Relaxed crystal structures

Tm2AlS (Cmcm), relaxed in HSE06:
{"group": "Cmcm", "cell": {"a": 3.936, "b": 21.793, "c": 4.061}, "sites": [["Tm", "4c", 0, 0.0727, 0.25], ["Tm", "4c", 0, 0.3166, 0.25], ["Al", "4c", 0, 0.4613, 0.25], ["S", "4c", 0, 0.1946, 0.25]]}

Cd2SeS (P3m1), relaxed in HSE06:
{"group": "P3m1", "cell": {"a": 4.255, "c": 6.933}, "sites": [["Cd", "1a", 0, 0, 0], ["Cd", "1b", "1/3", "2/3", 0.4791], ["Se", "1a", 0, 0, 0.6156], ["S", "1b", "1/3", "2/3", 0.1115]]}

Sc2GeS (R-3m), relaxed in HSE06:
{"group": "R-3m", "cell": {"a": 3.786, "c": 18.807}, "sites": [["Sc", "6c", 0, 0, 0.2507], ["Ge", "3a", 0, 0, 0], ["S", "3b", 0, 0, 0.5]]}

Sc2GeS (I41/amd), relaxed in HSE06:
{"group": "I4_1/amd", "origin": 1, "cell": {"a": 5.373, "c": 10.732}, "sites": [["Sc", "8e", 0, 0, 0.2513], ["Ge", "4a", 0, 0, 0], ["S", "4b", 0, 0, 0.5]]}

Y2GaS (Cmcm), relaxed in HSE06:
{"group": "Cmcm", "cell": {"a": 4.144, "b": 21.832, "c": 3.965}, "sites": [["Y", "4c", 0, 0.069, 0.25], ["Y", "4c", 0, 0.3169, 0.25], ["Ga", "4c", 0, 0.4609, 0.25], ["S", "4c", 0, 0.1926, 0.25]]}

In2GeS (I-42d), relaxed in HSE06:
{"group": "I-42d", "cell": {"a": 6.015, "c": 12.317}, "sites": [["In", "8d", 0.2427, 0.25, 0.125], ["Ge", "4a", 0, 0, 0], ["S", "4b", 0, 0, 0.5]]}

Cd2SeS (I-42d), relaxed in HSE06:
{"group": "I-42d", "cell": {"a": 6.012, "c": 12.007}, "sites": [["Cd", "8d", 0.2644, 0.25, 0.125], ["Se", "4a", 0, 0, 0], ["S", "4b", 0, 0, 0.5]]}
